Relaxed structures: I-42d AgAlSe2(101) on I-42d CuBSe2(101)

3 cells of AgAlSe2(101) on 4 of CuBSe2(101), with [010] along [11-1]; the film is strained by +2.2% and +2.0% in the plane and −2.1% along its normal. The learned potential PET-MAD placed the film on the substrate, for up to three pairs of terminations. DFT then relaxed up to 6 Å on each side of the interface, with the rest of the substrate held and the rest of the film rigid, and the same atoms of each slab alone.

The interface (24 Ag, 24 Al, 32 B, 32 Cu and 112 Se atoms), relaxed in r2SCAN+rVV10:
224
Lattice="-2.6367 5.4954 0 -18.4566 -5.4954 0 0 0 51.2" pbc="T T F"
Se -17.174 0.525 6.743
Se -11.901 0.525 6.743
Se -6.628 0.525 6.743
Se -1.355 0.525 6.743
Se -20.003 -1.684 7.441
Se -14.73 -1.684 7.441
Se -9.457 -1.684 7.441
Se -6.82 3.812 7.441
B -15.53 -3.503 7.627
B -12.894 1.992 7.627
B -7.62 1.992 7.627
B -2.347 1.992 7.627
B -15.828 -0.084 8.161
B -10.555 -0.084 8.161
B -5.281 -0.084 8.161
B -2.644 5.412 8.161
Se -17.219 -3.863 8.556
Se -14.583 1.632 8.556
Se -9.309 1.632 8.556
Se -4.036 1.632 8.556
Cu -18.515 -2.024 9.289
Cu -13.241 -2.025 9.289
Cu -7.968 -2.025 9.289
Cu -5.331 3.471 9.289
Se -16.889 -0.426 9.915
Se -11.615 -0.426 9.915
Se -6.342 -0.426 9.915
Se -3.705 5.069 9.915
Cu -15.816 -4.206 10.448
Cu -13.18 1.29 10.448
Cu -7.906 1.29 10.448
Cu -2.633 1.29 10.448
Se -19.777 -2.399 11.264
Se -14.504 -2.399 11.264
Se -9.231 -2.399 11.264
Se -6.594 3.096 11.264
B -15.822 -0.838 11.64
B -10.549 -0.838 11.64
B -5.276 -0.838 11.64
B -2.639 4.658 11.64
Se -17.381 -4.635 12.208
Se -14.745 0.86 12.208
Se -9.472 0.86 12.208
Se -4.198 0.86 12.208
B -18.457 -2.945 12.786
B -13.183 -2.945 12.786
B -10.547 2.55 12.786
B -5.273 2.55 12.786
Se -17.138 -1.372 13.151
Se -11.865 -1.372 13.151
Se -6.592 -1.372 13.151
Se -3.955 4.124 13.151
Cu -18.457 0.435 13.943
Cu -13.183 0.435 13.943
Cu -7.91 0.435 13.943
Cu -2.637 0.435 13.943
Se -14.258 -3.37 14.521
Se -11.622 2.125 14.521
Se -6.348 2.125 14.521
Se -1.075 2.125 14.521
Cu -15.82 -1.68 15.099
Cu -10.547 -1.68 15.099
Cu -7.91 3.815 15.099
Cu -2.637 3.815 15.099
Se -19.775 0.127 15.891
Se -14.502 0.127 15.891
Se -9.228 0.127 15.891
Se -3.955 0.127 15.891
B -18.457 -3.795 16.256
B -13.183 -3.795 16.256
B -10.547 1.7 16.256
B -5.273 1.7 16.256
Se -17.381 -2.105 16.834
Se -12.108 -2.105 16.834
Se -9.472 3.39 16.834
Se -4.198 3.39 16.834
B -18.457 -0.415 17.413
B -13.183 -0.415 17.413
B -7.91 -0.415 17.413
B -2.637 -0.415 17.413
Se -17.138 1.159 17.778
Se -11.865 1.159 17.778
Se -6.592 1.158 17.778
Se -1.318 1.159 17.778
Cu -15.82 -2.53 18.569
Cu -10.547 -2.53 18.569
Cu -7.91 2.965 18.569
Cu -2.637 2.965 18.569
Se -3.715 -0.85 19.121
Se -19.578 -0.797 19.08
Se -8.947 -0.868 19.21
Se -14.276 -0.819 19.172
Cu -18.462 -4.601 19.705
Cu -5.306 0.791 19.719
Cu -10.562 0.81 19.778
Cu -15.857 0.878 19.762
Se -17.206 -2.743 20.435
Se -3.979 2.604 20.42
Se -11.897 -2.814 20.541
Se -9.162 2.583 20.582
B -18.563 -1.19 20.819
B -5.236 4.207 20.809
B -13.245 -1.26 20.938
B -7.848 -1.34 20.958
Se -1.541 0.405 21.4
Se -6.722 0.338 21.54
Se -12.152 0.415 21.543
Se -17.521 0.495 21.457
B -15.997 -3.336 21.99
B -2.691 2.086 21.955
B -13.271 2.088 22.082
B -7.76 2.076 22.082
Se -19.96 -1.675 22.232
Se -6.473 3.703 22.382
Se -9.226 -1.886 22.502
Se -14.625 -1.784 22.468
Cu -10.375 0.111 23.145
Cu -16.059 0.007 23.209
Cu -5.151 0.084 23.276
Cu -0.313 -0.01 23.423
Se -17.366 -3.524 23.572
Se -3.388 1.627 23.75
Se -14.473 1.713 23.788
Cu -18.28 -1.395 23.89
Se -8.606 1.61 23.897
Cu -4.642 3.584 23.931
Cu -10.495 2.94 24.291
Cu -13.08 -1.846 24.355
Se -11.511 -0.155 25.263
Se -17.775 0.242 25.414
Se -5.04 -0.739 25.504
Al -6.929 0.709 25.623
Al -17.457 -4.702 25.655
Al -13.636 0.69 25.82
Se -3.411 4.534 25.861
Se -14.665 -1.444 26.292
Se -8.066 -1.386 26.337
Al -5.724 4.57 26.828
Al -16.901 -1.195 27.058
Al -10.294 -1.151 27.067
Se -18.124 -3.209 27.396
Se -6.476 2.281 27.423
Se -11.13 -3.307 27.654
Ag -2.294 2.976 27.882
Ag -9.016 2.838 28.062
Ag -13.65 -2.846 28.264
Se -2.994 0.448 28.798
Se -17.221 0.285 28.905
Se -10.092 0.427 28.857
Ag -17.069 -4.433 29.51
Ag -5.488 0.985 29.544
Ag -12.485 0.973 29.677
Se -13.845 -1.182 30.297
Se -6.814 -1.182 30.297
Se -2.42 4.314 30.297
Al -16.14 -0.613 30.781
Al -9.109 -0.613 30.781
Al -2.078 -0.613 30.781
Se -17.354 -2.597 31.408
Se -10.323 -2.597 31.408
Se -5.929 2.898 31.408
Al -19.662 -2.308 32.033
Al -12.631 -2.308 32.033
Al -8.237 3.187 32.033
Se -16.263 1.041 32.514
Se -9.232 1.041 32.514
Se -2.201 1.042 32.514
Ag -16.14 -4.037 33.3
Ag -11.745 1.458 33.3
Ag -4.714 1.458 33.3
Se -19.804 -0.91 33.972
Se -12.773 -0.91 33.972
Se -5.742 -0.91 33.972
Ag -15.261 -0.225 34.639
Ag -8.23 -0.225 34.639
Ag -1.199 -0.225 34.639
Se -16.495 -2.457 35.425
Se -9.464 -2.457 35.425
Se -5.07 3.039 35.425
Al -18.79 -1.887 35.909
Al -11.759 -1.887 35.909
Al -7.364 3.608 35.909
Se -15.61 1.624 36.536
Se -8.579 1.624 36.536
Se -1.548 1.624 36.536
Al -15.281 -3.583 37.16
Al -10.887 1.913 37.16
Al -3.856 1.913 37.16
Se -18.913 -0.233 37.642
Se -11.882 -0.233 37.642
Se -4.851 -0.233 37.642
Ag -14.395 0.183 38.428
Ag -7.364 0.183 38.428
Ag -0.333 0.183 38.428
Se -15.423 -2.185 39.099
Se -8.392 -2.185 39.099
Se -3.997 3.31 39.099
Ag -17.911 -1.499 39.767
Ag -10.88 -1.499 39.767
Ag -6.486 3.996 39.767
Se -19.116 -3.72 40.538
Se -14.721 1.775 40.538
Se -7.69 1.775 40.538
Al -14.361 -3.126 41.029
Al -9.967 2.37 41.029
Al -2.936 2.37 41.029
Se -18.241 0.391 41.637
Se -11.21 0.391 41.637
Se -4.178 0.391 41.637
Al -17.896 -4.742 42.377
Al -13.502 0.754 42.377
Al -6.471 0.754 42.377
Se -14.638 -1.404 42.702
Se -7.607 -1.404 42.702
Se -3.212 4.091 42.702
Ag -17.32 -1.575 43.065
Ag -10.289 -1.575 43.065
Ag -5.895 3.921 43.065
Ag -12.847 -2.626 43.901
Ag -8.453 2.87 43.901
Ag -1.422 2.87 43.901
Se -17.746 -3.706 44.478
Se -13.352 1.789 44.478
Se -6.321 1.789 44.478

The strained slab of I-42d AgAlSe2(101) alone (24 Ag, 24 Al and 48 Se atoms), relaxed in r2SCAN+rVV10:
96
Lattice="-2.6367 5.4954 0 -18.4566 -5.4954 0 0 0 33.6" pbc="T T F"
Se -18.339 0.119 7.183
Se -11.306 0.119 7.183
Se -4.277 0.118 7.181
Se -14.84 -1.407 8.024
Se -7.81 -1.407 8.022
Se -3.416 4.088 8.024
Al -17.7 -5.146 8.308
Al -13.304 0.349 8.307
Al -6.275 0.348 8.306
Al -17.07 -1.005 8.813
Al -10.04 -1.005 8.813
Al -5.646 4.49 8.811
Se -18.221 -3.125 9.383
Se -11.189 -3.125 9.383
Se -6.795 2.37 9.383
Ag -13.765 -2.714 10.058
Ag -9.37 2.783 10.057
Ag -2.341 2.781 10.058
Se -3.12 0.35 10.804
Se -17.182 0.351 10.806
Se -10.151 0.352 10.805
Ag -17.05 -4.425 11.38
Ag -12.655 1.07 11.38
Ag -5.624 1.071 11.381
Se -13.839 -1.17 12.238
Se -6.808 -1.17 12.238
Se -2.414 4.325 12.238
Al -16.134 -0.601 12.722
Al -9.103 -0.601 12.722
Al -2.072 -0.601 12.722
Se -17.348 -2.585 13.349
Se -10.317 -2.585 13.349
Se -5.922 2.91 13.349
Al -19.656 -2.296 13.973
Al -12.625 -2.296 13.973
Al -8.23 3.199 13.973
Se -16.256 1.053 14.454
Se -9.225 1.053 14.454
Se -2.194 1.053 14.454
Ag -16.133 -4.026 15.241
Ag -11.739 1.47 15.241
Ag -4.708 1.47 15.241
Se -19.798 -0.898 15.912
Se -12.767 -0.898 15.912
Se -5.736 -0.898 15.912
Ag -15.255 -0.213 16.58
Ag -8.224 -0.213 16.58
Ag -1.193 -0.213 16.58
Se -16.489 -2.445 17.365
Se -9.458 -2.445 17.365
Se -5.064 3.051 17.365
Al -18.784 -1.876 17.849
Al -11.753 -1.876 17.849
Al -7.358 3.62 17.849
Se -12.967 -3.86 18.476
Se -8.572 1.636 18.476
Se -1.541 1.636 18.476
Al -15.275 -3.571 19.101
Al -10.88 1.925 19.101
Al -3.849 1.925 19.101
Se -18.906 -0.221 19.582
Se -11.875 -0.221 19.582
Se -4.844 -0.221 19.582
Ag -14.389 0.195 20.368
Ag -7.358 0.195 20.368
Ag -0.327 0.195 20.368
Se -15.417 -2.173 21.04
Se -8.386 -2.173 21.04
Se -3.991 3.322 21.04
Ag -17.905 -1.487 21.707
Ag -10.874 -1.487 21.707
Ag -6.479 4.008 21.707
Se -19.109 -3.709 22.479
Se -14.715 1.787 22.479
Se -7.684 1.787 22.479
Al -14.355 -3.114 22.97
Al -9.961 2.382 22.97
Al -2.93 2.382 22.97
Se -18.234 0.403 23.577
Se -11.203 0.403 23.577
Se -4.172 0.403 23.577
Al -17.89 -4.73 24.318
Al -13.496 0.765 24.318
Al -6.465 0.766 24.318
Se -14.632 -1.392 24.643
Se -7.601 -1.392 24.643
Se -3.206 4.103 24.643
Ag -17.314 -1.563 25.005
Ag -10.283 -1.563 25.005
Ag -5.889 3.933 25.005
Ag -12.841 -2.614 25.841
Ag -8.447 2.882 25.841
Ag -1.415 2.882 25.841
Se -17.74 -3.694 26.419
Se -13.346 1.801 26.419
Se -6.315 1.801 26.419

The interface (24 Ag, 24 Al, 32 B, 32 Cu and 112 Se atoms), relaxed in r2SCAN+rVV10:
224
Lattice="-2.6367 5.4954 0 -18.4566 -5.4954 0 0 0 51.2" pbc="T T F"
Se -17.174 0.525 6.609
Se -11.901 0.525 6.609
Se -6.628 0.525 6.609
Se -1.355 0.525 6.609
Se -20.003 -1.684 7.307
Se -14.73 -1.684 7.307
Se -9.457 -1.684 7.307
Se -6.82 3.812 7.307
B -15.53 -3.503 7.492
B -12.894 1.992 7.492
B -7.62 1.992 7.492
B -2.347 1.992 7.492
B -15.828 -0.084 8.027
B -10.555 -0.084 8.027
B -5.281 -0.084 8.027
B -2.644 5.412 8.027
Se -17.219 -3.863 8.422
Se -14.583 1.632 8.422
Se -9.309 1.632 8.422
Se -4.036 1.632 8.422
Cu -18.515 -2.024 9.155
Cu -13.241 -2.025 9.155
Cu -7.968 -2.025 9.155
Cu -5.331 3.471 9.155
Se -16.889 -0.426 9.781
Se -11.615 -0.426 9.781
Se -6.342 -0.426 9.781
Se -3.705 5.069 9.781
Cu -15.816 -4.206 10.314
Cu -13.18 1.29 10.314
Cu -7.906 1.29 10.314
Cu -2.633 1.29 10.314
Se -19.777 -2.399 11.13
Se -14.504 -2.399 11.13
Se -9.231 -2.399 11.13
Se -6.594 3.096 11.13
B -15.822 -0.838 11.506
B -10.549 -0.838 11.506
B -5.276 -0.838 11.506
B -2.639 4.658 11.506
Se -17.381 -4.635 12.073
Se -14.745 0.86 12.073
Se -9.472 0.86 12.073
Se -4.198 0.86 12.073
B -18.457 -2.945 12.652
B -13.183 -2.945 12.652
B -10.547 2.55 12.652
B -5.273 2.55 12.652
Se -17.138 -1.372 13.017
Se -11.865 -1.372 13.017
Se -6.592 -1.372 13.017
Se -3.955 4.124 13.017
Cu -18.457 0.435 13.808
Cu -13.183 0.435 13.808
Cu -7.91 0.435 13.808
Cu -2.637 0.435 13.808
Se -14.258 -3.37 14.387
Se -11.622 2.125 14.387
Se -6.348 2.125 14.387
Se -1.075 2.125 14.387
Cu -15.82 -1.68 14.965
Cu -10.547 -1.68 14.965
Cu -7.91 3.815 14.965
Cu -2.637 3.815 14.965
Se -19.775 0.127 15.757
Se -14.502 0.127 15.757
Se -9.228 0.127 15.757
Se -3.955 0.127 15.757
B -18.457 -3.795 16.122
B -13.183 -3.795 16.122
B -10.547 1.7 16.122
B -5.273 1.7 16.122
Se -17.381 -2.105 16.7
Se -12.108 -2.105 16.7
Se -9.472 3.39 16.7
Se -4.198 3.39 16.7
B -18.457 -0.415 17.279
B -13.183 -0.415 17.279
B -7.91 -0.415 17.279
B -2.637 -0.415 17.279
Se -17.138 1.159 17.643
Se -11.865 1.159 17.643
Se -6.592 1.158 17.643
Se -1.318 1.159 17.643
Cu -15.82 -2.53 18.435
Cu -10.547 -2.53 18.435
Cu -7.91 2.965 18.435
Cu -2.637 2.965 18.435
Se -19.561 -0.831 18.995
Se -14.254 -0.843 19.016
Se -8.989 -0.842 19.024
Se -3.717 -0.82 19.012
Cu -15.854 0.798 19.599
Cu -10.577 0.818 19.594
Cu -5.303 0.846 19.619
Cu -18.517 -4.652 19.67
Se -11.885 -2.872 20.285
Se -17.134 -2.841 20.373
Se -9.271 2.638 20.358
Se -3.979 2.674 20.353
B -18.487 -1.3 20.708
B -13.161 -1.297 20.734
B -5.29 4.229 20.747
B -7.928 -1.291 20.77
Se -17.448 0.397 21.285
Se -12.095 0.39 21.346
Se -6.863 0.414 21.352
Se -1.62 0.433 21.443
B -13.28 2.067 21.819
B -15.849 -3.393 21.929
B -7.997 2.106 21.882
B -2.728 2.19 21.917
Se -19.786 -1.8 22.242
Se -6.647 3.689 22.218
Se -14.421 -1.853 22.286
Se -9.327 -1.832 22.262
Cu -15.679 0.045 22.646
Cu -18.237 -5.267 22.911
Cu -5.119 0.219 22.911
Cu -10.587 0.084 23.161
Se -14.312 1.69 23.514
Se -8.715 1.52 23.745
Se -16.589 -3.788 23.758
Se -3.581 1.823 23.766
Cu -10.695 2.61 23.879
Cu -18.303 -2.335 24.006
Cu -12.652 -1.708 23.974
Cu -5.378 3.229 24.234
Ag -6.799 -0.431 24.902
Ag -12.862 0.63 25.268
Ag -3.1 4.024 25.363
Se -4.33 -1.153 25.635
Se -11.013 -1.055 25.606
Se -18.979 -1.092 25.817
Ag -14.943 -4.329 26.018
Ag -10.372 1.447 26.43
Ag -3.411 1.038 26.743
Se -15.044 0.933 27.001
Se -7.854 0.827 27.107
Se -0.842 0.815 27.088
Al -18.469 -2.462 27.621
Al -11.46 -2.403 27.554
Al -6.982 3.036 27.595
Se -16.075 -2.735 27.979
Se -11.745 2.75 28.187
Se -4.65 2.777 28.185
Al -14.963 -0.753 28.762
Al -7.85 -0.802 28.858
Al -3.391 4.732 28.869
Se -12.673 -1.336 29.312
Se -5.582 -1.399 29.359
Se -19.597 -1.349 29.446
Ag -15.793 -4.475 29.959
Ag -11.418 0.883 30.049
Ag -4.37 0.89 30.024
Se -15.993 0.118 30.753
Se -8.962 0.118 30.753
Se -1.931 0.118 30.753
Ag -19.367 -3.004 31.421
Ag -12.336 -3.004 31.421
Ag -7.942 2.491 31.421
Se -16.856 -3.434 32.206
Se -12.461 2.061 32.206
Se -5.43 2.061 32.206
Al -15.865 -1.285 32.691
Al -8.834 -1.285 32.691
Al -4.44 4.21 32.691
Se -13.56 -1.576 33.317
Se -6.529 -1.576 33.317
Se -2.134 3.919 33.317
Al -19.374 0.408 33.942
Al -12.342 0.408 33.942
Al -5.311 0.408 33.942
Se -17.079 -0.155 34.423
Se -10.048 -0.155 34.423
Se -3.016 -0.155 34.423
Ag -13.196 -3.426 35.21
Ag -8.801 2.07 35.21
Ag -1.77 2.07 35.21
Se -17.738 -4.103 35.881
Se -13.344 1.393 35.881
Se -6.312 1.393 35.881
Ag -16.717 -1.729 36.548
Ag -9.686 -1.729 36.548
Ag -5.292 3.766 36.548
Se -14.206 -2.16 37.334
Se -9.812 3.336 37.334
Se -2.78 3.336 37.334
Al -20.247 -0.011 37.818
Al -13.215 -0.011 37.818
Al -6.184 -0.011 37.818
Se -17.941 -0.302 38.445
Se -10.91 -0.302 38.445
Se -3.879 -0.302 38.445
Al -14.087 -3.812 39.069
Al -9.693 1.683 39.069
Al -2.661 1.683 39.069
Se -18.823 -4.376 39.551
Se -14.429 1.119 39.551
Se -7.398 1.119 39.551
Ag -17.632 -2.14 40.419
Ag -10.601 -2.14 40.419
Ag -6.207 3.355 40.419
Se -15.13 -2.858 40.986
Se -10.735 2.638 40.986
Se -3.704 2.638 40.986
Ag -14.355 -0.423 41.733
Ag -7.324 -0.423 41.733
Ag -2.93 5.072 41.733
Se -18.811 -0.836 42.406
Se -11.78 -0.836 42.406
Se -4.749 -0.836 42.406
Al -15.02 -4.214 42.98
Al -10.626 1.282 42.98
Al -3.595 1.282 42.98
Al -18.288 -2.861 43.479
Al -11.257 -2.861 43.479
Al -6.862 2.635 43.479
Se -15.429 0.877 43.771
Se -8.398 0.877 43.771
Se -1.367 0.877 43.771
Se -16.291 -3.084 44.602
Se -11.897 2.412 44.602
Se -4.865 2.412 44.602

The strained slab of I-42d AgAlSe2(101) alone (24 Ag, 24 Al and 48 Se atoms), relaxed in r2SCAN+rVV10:
96
Lattice="-2.6367 5.4954 0 -18.4566 -5.4954 0 0 0 33.6" pbc="T T F"
Se -18.315 -1.37 7.184
Se -11.285 -1.369 7.184
Se -6.89 4.127 7.183
Ag -20.438 -0.28 7.771
Ag -13.408 -0.278 7.77
Ag -6.377 -0.279 7.77
Ag -17.866 0.759 8.59
Ag -10.835 0.76 8.59
Ag -3.803 0.76 8.589
Se -15.192 0.943 8.977
Se -8.16 0.944 8.976
Se -1.129 0.943 8.977
Al -18.456 -2.392 9.292
Al -11.425 -2.392 9.292
Al -7.03 3.104 9.292
Se -16.148 -2.752 9.995
Se -11.753 2.745 9.995
Se -4.721 2.743 9.994
Al -14.904 -0.786 10.642
Al -7.872 -0.785 10.642
Al -3.479 4.709 10.642
Se -19.658 -1.373 11.143
Se -12.626 -1.372 11.143
Se -5.595 -1.372 11.144
Ag -15.81 -4.609 11.859
Ag -11.417 0.886 11.858
Ag -4.384 0.887 11.859
Se -15.997 0.122 12.569
Se -8.966 0.122 12.569
Se -1.934 0.122 12.569
Ag -19.37 -3 13.236
Ag -12.339 -3 13.236
Ag -7.945 2.495 13.236
Se -16.859 -3.43 14.022
Se -12.465 2.065 14.022
Se -5.433 2.065 14.022
Al -15.868 -1.282 14.506
Al -8.837 -1.282 14.506
Al -4.443 4.214 14.506
Se -13.563 -1.573 15.133
Se -6.532 -1.573 15.133
Se -2.137 3.923 15.133
Al -19.377 0.412 15.757
Al -12.346 0.412 15.757
Al -5.314 0.412 15.757
Se -17.082 -0.152 16.238
Se -10.051 -0.152 16.238
Se -3.02 -0.152 16.238
Ag -13.199 -3.422 17.025
Ag -8.804 2.073 17.025
Ag -1.773 2.073 17.025
Se -17.741 -4.099 17.696
Se -13.347 1.396 17.696
Se -6.316 1.396 17.696
Ag -16.721 -1.726 18.364
Ag -9.689 -1.726 18.364
Ag -5.295 3.77 18.364
Se -14.209 -2.156 19.149
Se -9.815 3.339 19.149
Se -2.784 3.339 19.149
Al -20.25 -0.007 19.633
Al -13.219 -0.007 19.633
Al -6.187 -0.007 19.633
Se -17.944 -0.298 20.26
Se -10.913 -0.298 20.26
Se -3.882 -0.298 20.26
Al -14.09 -3.809 20.885
Al -9.696 1.687 20.885
Al -2.664 1.687 20.885
Se -18.826 -4.372 21.366
Se -14.432 1.123 21.366
Se -7.401 1.123 21.366
Ag -17.635 -2.137 22.234
Ag -10.604 -2.137 22.234
Ag -6.21 3.359 22.234
Se -15.133 -2.854 22.802
Se -10.738 2.641 22.802
Se -3.707 2.641 22.802
Ag -14.358 -0.42 23.548
Ag -7.327 -0.42 23.548
Ag -2.933 5.076 23.548
Se -18.814 -0.833 24.222
Se -11.783 -0.833 24.222
Se -4.752 -0.833 24.222
Al -15.023 -4.21 24.795
Al -10.629 1.285 24.795
Al -3.598 1.285 24.795
Al -18.291 -2.857 25.294
Al -11.26 -2.857 25.294
Al -6.865 2.638 25.294
Se -15.432 0.88 25.586
Se -8.401 0.88 25.586
Se -1.37 0.88 25.586
Se -16.294 -3.08 26.417
Se -11.9 2.415 26.417
Se -4.869 2.415 26.417

The interface (24 Ag, 24 Al, 32 B, 32 Cu and 112 Se atoms), relaxed in r2SCAN+rVV10:
224
Lattice="-2.6367 5.4954 0 -18.4566 -5.4954 0 0 0 51.2" pbc="T T F"
Se -16.498 -2.84 6.575
Se -11.224 -2.84 6.575
Se -8.588 2.655 6.575
Se -3.314 2.655 6.575
Cu -18.374 -3.973 6.845
Cu -15.737 1.523 6.845
Cu -10.464 1.523 6.845
Cu -5.19 1.523 6.845
Cu -18.206 -1.572 7.627
Cu -12.933 -1.572 7.627
Cu -7.66 -1.572 7.627
Cu -5.023 3.924 7.627
Se -17.213 0.511 8.177
Se -11.939 0.511 8.177
Se -6.666 0.511 8.177
Se -1.393 0.511 8.177
B -15.88 -3.339 8.475
B -13.243 2.156 8.475
B -7.97 2.156 8.475
B -2.696 2.156 8.475
Se -20.021 -1.675 9.104
Se -14.748 -1.675 9.104
Se -9.474 -1.675 9.104
Se -6.838 3.82 9.104
B -18.454 -5.471 9.673
B -15.817 0.025 9.673
B -10.544 0.025 9.673
B -5.271 0.025 9.673
Se -17.153 -3.896 10.04
Se -14.517 1.599 10.04
Se -9.243 1.599 10.04
Se -3.97 1.599 10.04
Cu -18.459 -2.085 10.83
Cu -13.186 -2.085 10.83
Cu -7.912 -2.085 10.83
Cu -5.276 3.41 10.83
Se -16.895 -0.406 11.405
Se -11.621 -0.406 11.405
Se -6.348 -0.406 11.405
Se -3.711 5.089 11.405
Cu -15.82 -4.21 11.98
Cu -13.183 1.285 11.98
Cu -7.91 1.285 11.98
Cu -2.637 1.285 11.98
Se -19.775 -2.403 12.771
Se -14.502 -2.403 12.771
Se -9.228 -2.403 12.771
Se -6.592 3.092 12.771
B -15.82 -0.83 13.136
B -10.547 -0.83 13.136
B -5.273 -0.83 13.136
B -2.637 4.666 13.136
Se -17.381 -4.635 13.714
Se -14.745 0.86 13.714
Se -9.472 0.86 13.714
Se -4.198 0.86 13.714
B -18.457 -2.945 14.293
B -13.183 -2.945 14.293
B -10.547 2.55 14.293
B -5.273 2.55 14.293
Se -17.138 -1.372 14.658
Se -11.865 -1.372 14.658
Se -6.592 -1.372 14.658
Se -3.955 4.124 14.658
Cu -18.457 0.435 15.45
Cu -13.183 0.435 15.45
Cu -7.91 0.435 15.45
Cu -2.637 0.435 15.45
Se -14.258 -3.37 16.028
Se -11.622 2.125 16.028
Se -6.348 2.125 16.028
Se -1.075 2.125 16.028
Cu -15.82 -1.68 16.606
Cu -10.547 -1.68 16.606
Cu -7.91 3.815 16.606
Cu -2.637 3.815 16.606
Se -19.775 0.127 17.398
Se -14.502 0.127 17.398
Se -9.228 0.127 17.398
Se -3.955 0.127 17.398
B -18.457 -3.795 17.763
B -13.183 -3.795 17.763
B -10.547 1.7 17.763
B -5.273 1.7 17.763
Se -17.381 -2.105 18.341
Se -12.108 -2.105 18.341
Se -9.472 3.39 18.341
Se -4.198 3.39 18.341
B -18.471 -0.416 18.907
B -13.176 -0.401 18.895
B -7.906 -0.404 18.928
B -2.652 -0.43 18.932
Se -17.144 1.146 19.276
Se -6.569 1.147 19.327
Se -11.861 1.165 19.298
Se -1.357 1.165 19.266
Cu -15.797 -2.537 20.105
Cu -10.539 -2.504 20.065
Cu -2.704 2.937 20.133
Cu -7.898 2.97 20.078
Se -19.57 -0.848 20.6
Se -14.239 -0.806 20.595
Se -3.682 -0.854 20.698
Se -8.984 -0.812 20.666
Cu -18.546 -4.743 21.185
Cu -15.858 0.813 21.233
Cu -10.483 0.924 21.238
Cu -5.279 0.824 21.344
Se -17.275 -2.886 21.88
Se -11.94 -2.854 21.949
Se -9.234 2.746 22.034
Se -3.903 2.606 22.143
B -18.457 -1.163 22.283
B -13.196 -1.193 22.342
B -7.918 -1.185 22.428
B -5.249 4.177 22.468
B -15.563 -3.201 22.737
Se -12.067 0.425 23.02
Se -1.496 0.364 23.015
Se -17.404 0.468 23.007
Se -6.874 0.471 23.114
B -13.061 2.196 23.145
Se -14.678 -1.664 23.639
B -2.439 2.171 23.614
B -7.935 2.254 23.57
Se -19.496 -1.87 23.893
Se -9.328 -1.788 23.852
Se -6.628 3.81 23.943
Ag -2.724 5.456 25.123
Ag -13.347 1.076 25.223
Se -9.106 1.919 25.363
Se -3.121 1.838 25.535
Se -13.107 -3.854 25.698
Ag -7.038 0.438 25.844
Ag -5.306 4.629 26.171
Ag -9.733 -0.567 26.284
Ag -16.802 -0.355 26.876
Se -19.508 -0.301 27.082
Se -12.261 -0.379 27.169
Se -5.208 -0.387 27.313
Al -2.146 3.039 27.435
Al -13.23 -2.577 27.617
Al -8.931 3.001 27.555
Se -15.614 -2.281 28.133
Se -8.642 -2.216 28.088
Se -4.368 3.426 28.342
Al -12.479 1.321 28.845
Al -16.95 -4.151 28.851
Al -5.527 1.383 28.914
Se -19.24 -3.471 29.199
Se -7.837 1.85 29.358
Se -14.729 1.879 29.453
Ag -9.013 -0.454 30.042
Ag -16.014 -0.414 29.982
Ag -1.884 -0.148 30.181
Se -18.465 0.42 30.781
Se -11.434 0.42 30.781
Se -4.402 0.42 30.781
Ag -19.485 -1.954 31.449
Ag -12.454 -1.954 31.449
Ag -8.06 3.542 31.449
Se -14.966 -1.523 32.234
Se -7.934 -1.523 32.234
Se -3.54 3.972 32.234
Al -15.956 -3.672 32.718
Al -11.562 1.823 32.718
Al -4.531 1.823 32.718
Se -18.262 -3.381 33.345
Se -13.867 2.114 33.345
Se -6.836 2.114 33.345
Al -15.085 0.13 33.97
Al -8.053 0.13 33.97
Al -1.022 0.13 33.97
Se -17.38 0.693 34.451
Se -10.348 0.693 34.451
Se -3.317 0.693 34.451
Ag -18.626 -1.532 35.238
Ag -11.595 -1.532 35.238
Ag -7.2 3.964 35.238
Se -14.084 -0.855 35.909
Se -7.052 -0.855 35.909
Se -2.658 4.641 35.909
Ag -15.104 -3.228 36.576
Ag -10.71 2.267 36.576
Ag -3.679 2.267 36.576
Se -17.616 -2.798 37.362
Se -10.584 -2.798 37.362
Se -6.19 2.697 37.362
Al -18.606 -4.947 37.846
Al -14.212 0.549 37.846
Al -7.18 0.549 37.846
Se -16.517 0.84 38.473
Se -9.486 0.84 38.473
Se -2.455 0.84 38.473
Al -17.735 -1.145 39.097
Al -10.703 -1.145 39.097
Al -6.309 4.35 39.097
Se -20.029 -0.581 39.578
Se -12.998 -0.581 39.578
Se -5.967 -0.581 39.578
Ag -14.189 -2.817 40.446
Ag -9.795 2.678 40.446
Ag -2.764 2.678 40.446
Se -16.692 -2.1 41.014
Se -9.661 -2.1 41.014
Se -5.266 3.396 41.014
Ag -17.466 -4.534 41.761
Ag -13.072 0.961 41.761
Ag -6.041 0.961 41.761
Se -15.647 1.374 42.434
Se -8.616 1.374 42.434
Se -1.585 1.374 42.434
Al -16.801 -0.744 43.008
Al -9.77 -0.744 43.008
Al -2.739 -0.744 43.008
Al -13.534 -2.097 43.507
Al -9.139 3.399 43.507
Al -2.108 3.399 43.507
Se -19.029 -0.339 43.799
Se -11.998 -0.339 43.799
Se -4.967 -0.339 43.799
Se -15.53 -1.873 44.63
Se -8.499 -1.873 44.63
Se -4.105 3.622 44.63
